Relaxed structures: amorphous Ni63Fe27Al10

A learned potential made each cell by melting and quenching, and DFT then relaxed it at 0 K.

A cell of the glass, with its volume free (10 Al, 27 Fe and 63 Ni atoms), relaxed in r2SCAN:
100
Lattice="10.4504 0 0 0 10.4504 0 0 0 10.4504" pbc="T T T"
Ni 2.915 1.001 0.014
Fe 9.105 8.108 0.005
Fe 7.508 2.24 0.179
Fe 4.783 2.362 0.179
Ni 9.714 3.024 0.224
Fe 5.999 0.285 0.456
Fe 9.415 0.531 0.732
Fe 1.823 3.218 0.652
Fe 8.123 4.923 0.717
Ni 0.592 7.008 0.702
Ni 2.843 5.901 1.149
Ni 7.2 7.024 1.197
Ni 0.117 4.89 1.434
Ni 1.203 0.504 1.474
Ni 4.659 8.008 1.493
Ni 7.746 9.348 1.465
Ni 5.295 5.688 1.674
Ni 6.399 3.526 1.768
Ni 3.986 3.78 1.886
Ni 10.272 8.921 1.918
Al 3.795 10.321 1.877
Fe 2.253 8.254 1.989
Ni 7.722 1.263 2.405
Ni 0.393 2.53 2.473
Ni 8.787 3.589 2.525
Ni 2.728 1.87 2.588
Fe 9.059 7.003 2.802
Ni 5.18 1.855 2.857
Ni 1.993 4.439 2.857
Ni 5.923 9.962 2.877
Ni 7.249 5.425 3.003
Ni 0.983 6.562 3.037
Ni 10.095 0.387 3.262
Ni 3.543 6.409 3.344
Al 6.179 7.551 3.353
Ni 1.926 10.075 3.544
Ni 4.046 8.741 3.799
Fe 8.188 9.541 3.787
Fe 5.122 4.684 3.869
Fe 6.976 3.129 4.011
Ni 10.375 8.657 4.276
Ni 0.302 4.041 4.419
Al 4.048 0.549 4.507
Al 9.214 2.151 4.476
Fe 3.113 3.172 4.453
Ni 6.852 0.811 4.623
Ni 2.093 7.886 4.741
Ni 1.235 1.709 4.774
Fe 8.511 4.883 4.805
Ni 10.276 6.318 5.082
Fe 2.125 5.567 5.186
Ni 8.209 7.682 5.201
Ni 6.063 9.01 5.3
Fe 5.248 2.622 5.428
Ni 6.388 6.19 5.359
Ni 9.627 0.111 5.716
Al 4.231 7.14 5.753
Al 1.5 9.987 5.93
Ni 4.261 4.665 6.11
Ni 7.807 2.026 6.436
Ni 6.787 4.147 6.386
Ni 3.8 9.457 6.384
Ni 5.518 0.713 6.541
Ni 3.107 1.513 6.516
Ni 1.787 3.625 6.495
Fe 9.64 3.703 6.608
Fe 10.217 8.071 6.569
Fe 7.749 10.006 6.896
Ni 8.481 5.948 7.065
Ni 2.106 7.761 7.139
Ni 0.699 1.481 7.185
Ni 6.573 7.684 7.205
Ni 0.599 5.642 7.307
Fe 2.952 5.544 7.847
Fe 5.621 5.679 7.851
Al 5.051 3.213 7.978
Ni 4.313 7.783 8.102
Ni 8.543 8.108 8.211
Fe 5.725 9.659 8.218
Fe 10.245 9.839 8.271
Fe 2.391 10.065 8.373
Ni 6.678 1.553 8.543
Al 9.09 1.662 8.501
Fe 7.892 3.926 8.537
Ni 4.318 1.005 8.615
Al 2.492 2.646 8.617
Ni 0.297 3.507 8.615
Ni 0.395 7.518 8.805
Ni 7.37 6.326 9.291
Fe 9.615 5.546 9.358
Ni 7.946 10.131 9.474
Ni 0.73 1.25 9.657
Ni 1.469 5.262 9.717
Ni 3.707 4.377 9.841
Al 2.613 7.477 9.76
Ni 6.075 4.357 9.986
Ni 4.843 6.508 10.015
Fe 6.366 8.337 9.959
Ni 4.08 9.387 10.032
Ni 1.104 9.316 10.29

A cell of the glass, with its volume free (10 Al, 27 Fe and 63 Ni atoms), relaxed in r2SCAN:
100
Lattice="10.445 0 0 0 10.445 0 0 0 10.445" pbc="T T T"
Fe 3.197 8.372 0.159
Fe 6.489 3.103 0.267
Fe 0.42 1.346 0.371
Ni 4.755 10.199 0.386
Ni 6.183 5.486 0.693
Ni 10.317 5.694 0.712
Al 5.754 7.966 0.745
Ni 0.983 9.281 0.962
Ni 8.358 4.29 1.32
Ni 4.016 6.342 1.285
Ni 9.263 10.159 1.341
Al 6.746 0.695 1.392
Ni 8.791 2.039 1.376
Ni 7.976 6.753 1.376
Ni 0.225 3.499 1.519
Ni 2.312 2.119 1.583
Ni 2.445 4.566 1.654
Fe 1.616 6.976 1.781
Fe 2.929 10.239 1.946
Al 4.811 3.998 2.088
Ni 4.605 1.58 2.202
Ni 9.914 7.887 2.313
Fe 7.653 8.927 2.423
Ni 6.801 2.677 2.75
Fe 3.599 7.989 2.828
Ni 0.365 0.788 2.91
Ni 5.899 7.11 2.931
Ni 5.341 9.682 2.894
Ni 9.786 5.399 3.023
Fe 7.126 5.084 3.071
Ni 8.217 0.804 3.431
Al 9.07 3.171 3.444
Fe 1.168 2.97 3.543
Al 1.304 8.958 3.538
Ni 1.635 5.408 3.655
Ni 2.757 1.217 3.833
Ni 8.265 7.054 3.791
Ni 3.369 3.46 3.882
Fe 4.182 5.698 4.016
Ni 9.502 9.409 4.295
Al 5.437 1.266 4.42
Ni 5.688 3.85 4.495
Ni 0.111 7.078 4.498
Ni 6.841 8.71 4.615
Ni 3.405 9.582 4.616
Ni 2.481 7.213 5.023
Ni 4.791 7.819 5.024
Ni 8.411 4.963 5.144
Ni 0.101 4.081 5.19
Ni 6.445 6.184 5.169
Ni 1.256 0.091 5.338
Fe 9.903 1.582 5.318
Fe 7.634 2.617 5.363
Fe 7.703 0.074 5.613
Fe 2.312 4.848 5.788
Ni 1.728 2.418 5.908
Ni 8.58 7.858 6
Ni 3.565 0.922 6.145
Fe 4.124 3.246 6.249
Fe 5.423 9.798 6.329
Ni 0.905 8.322 6.435
Ni 4.361 5.965 6.528
Ni 10.359 6.002 6.541
Ni 6.379 4.265 6.68
Ni 9.792 9.992 6.767
Fe 6.049 1.615 6.914
Al 3.388 8.471 7.05
Ni 9.204 3.73 7.133
Fe 6.132 7.569 7.088
Ni 8.445 1.425 7.426
Al 8.095 5.901 7.389
Ni 1.029 4.012 7.638
Ni 2.084 6.481 7.585
Ni 1.782 10.318 7.621
Fe 7.63 9.565 7.872
Fe 0.287 1.744 8.085
Ni 3.308 4.568 8.141
Ni 9.56 7.891 8.085
Ni 2.684 2.187 8.169
Ni 4.115 0.297 8.316
Ni 5.043 2.991 8.503
Ni 7.435 3.246 8.599
Fe 5.895 5.226 8.747
Fe 0.015 5.799 8.876
Fe 5.391 8.957 8.855
Ni 4.178 6.854 8.958
Fe 1.415 8.304 9.017
Fe 10.139 10.042 9.216
Ni 6.238 0.984 9.265
Ni 7.221 7.305 9.264
Fe 8.491 1.231 9.742
Ni 9.735 3.354 9.654
Ni 8.257 5.258 9.705
Ni 2.289 0.298 9.942
Al 1.738 3.582 9.969
Ni 2.183 6.04 10.045
Fe 4.026 1.991 10.341
Ni 4.17 4.409 10.284
Ni 7.466 9.461 10.284
Al 9.496 7.92 10.423

A cell of the glass, with its volume free (10 Al, 27 Fe and 63 Ni atoms), relaxed in r2SCAN:
100
Lattice="10.4541 0 0 0 10.4541 0 0 0 10.4541" pbc="T T T"
Fe 0.789 9.455 0.011
Fe 4.967 7.787 0.097
Fe 1.2 1.39 0.249
Ni 2.653 7.8 0.258
Fe 2.423 3.813 0.391
Fe 8.877 9.147 0.567
Ni 8.696 2.948 0.712
Al 9.924 5.227 0.784
Ni 4.728 3.62 1.187
Ni 7.636 5.179 1.319
Fe 0.513 7.43 1.261
Fe 9.551 0.84 1.425
Ni 3.181 1.643 1.429
Fe 3.613 5.892 1.532
Ni 4.799 0.01 1.554
Ni 6.707 8.948 1.554
Ni 6.927 1.2 1.72
Ni 0.48 3.217 1.7
Ni 2.349 9.846 1.878
Ni 5.973 6.672 2.04
Ni 4.413 8.33 2.331
Ni 1.356 5.416 2.387
Ni 8.535 7.327 2.369
Ni 10.413 9.274 2.547
Ni 6.929 3.474 2.568
Fe 2.762 3.467 2.789
Fe 1.07 1.215 2.926
Al 2.319 7.666 3.03
Fe 8.159 10.08 3.03
Al 5.067 2.099 3.106
Ni 9.177 2.459 3.094
Ni 9.384 5.003 3.086
Ni 4.782 4.621 3.331
Ni 5.75 10.177 3.68
Ni 3.318 0.753 3.83
Ni 6.943 5.6 3.789
Ni 0.742 3.467 4.038
Fe 0.129 6.867 3.953
Ni 7.211 1.712 4.103
Fe 6.808 8.09 4.091
Ni 4.704 6.775 4.241
Ni 1.532 9.684 4.224
Ni 3.851 8.965 4.513
Ni 9.745 0.587 4.553
Al 2.639 5.404 4.616
Ni 9.239 8.659 4.602
Ni 8.194 3.859 4.69
Ni 3.612 3.01 4.926
Ni 8.525 6.465 5.199
Fe 5.899 3.748 5.274
Ni 1.494 1.386 5.408
Ni 1.839 7.718 5.461
Ni 7.405 10.332 5.451
Ni 5.141 1.128 5.643
Ni 10.351 5.058 5.619
Fe 9.754 2.607 5.902
Al 6.298 6.386 6.072
Fe 1.668 3.651 6.224
Al 0.412 9.584 6.233
Fe 5.447 9.068 6.324
Ni 7.39 2.176 6.38
Ni 2.905 9.952 6.384
Fe 3.869 7.218 6.491
Fe 8.063 8.506 6.64
Ni 4.116 4.605 6.821
Ni 10.254 7.232 6.77
Ni 8.193 4.466 6.901
Ni 3.145 2.001 7.015
Ni 1.921 5.895 6.989
Ni 9.137 0.596 7.097
Fe 5.425 2.539 7.621
Fe 6.82 0.322 7.801
Ni 0.661 2.185 7.8
Ni 8.146 6.617 7.896
Ni 4.485 0.352 8.029
Fe 10.343 5.097 8.052
Fe 1.669 0.131 8.285
Al 6.279 4.939 8.26
Ni 5.879 7.398 8.284
Fe 1.584 7.857 8.429
Ni 10.054 9.186 8.364
Al 8.523 2.638 8.51
Ni 2.185 3.999 8.453
Ni 3.826 8.579 8.451
Al 3.644 6.105 8.939
Ni 7.793 8.933 8.935
Ni 2.988 1.898 9.329
Ni 4.398 3.827 9.28
Ni 9.847 0.793 9.424
Ni 8.398 4.848 9.489
Fe 9.786 7.189 9.55
Ni 0.175 3.425 9.757
Ni 5.753 9.752 9.802
Ni 1.419 5.807 9.95
Ni 7.603 0.881 9.998
Al 5.174 1.574 10.214
Ni 6.658 3.334 10.174
Fe 3.285 10.108 10.173
Ni 5.58 5.524 10.449
Fe 7.481 7.085 10.372
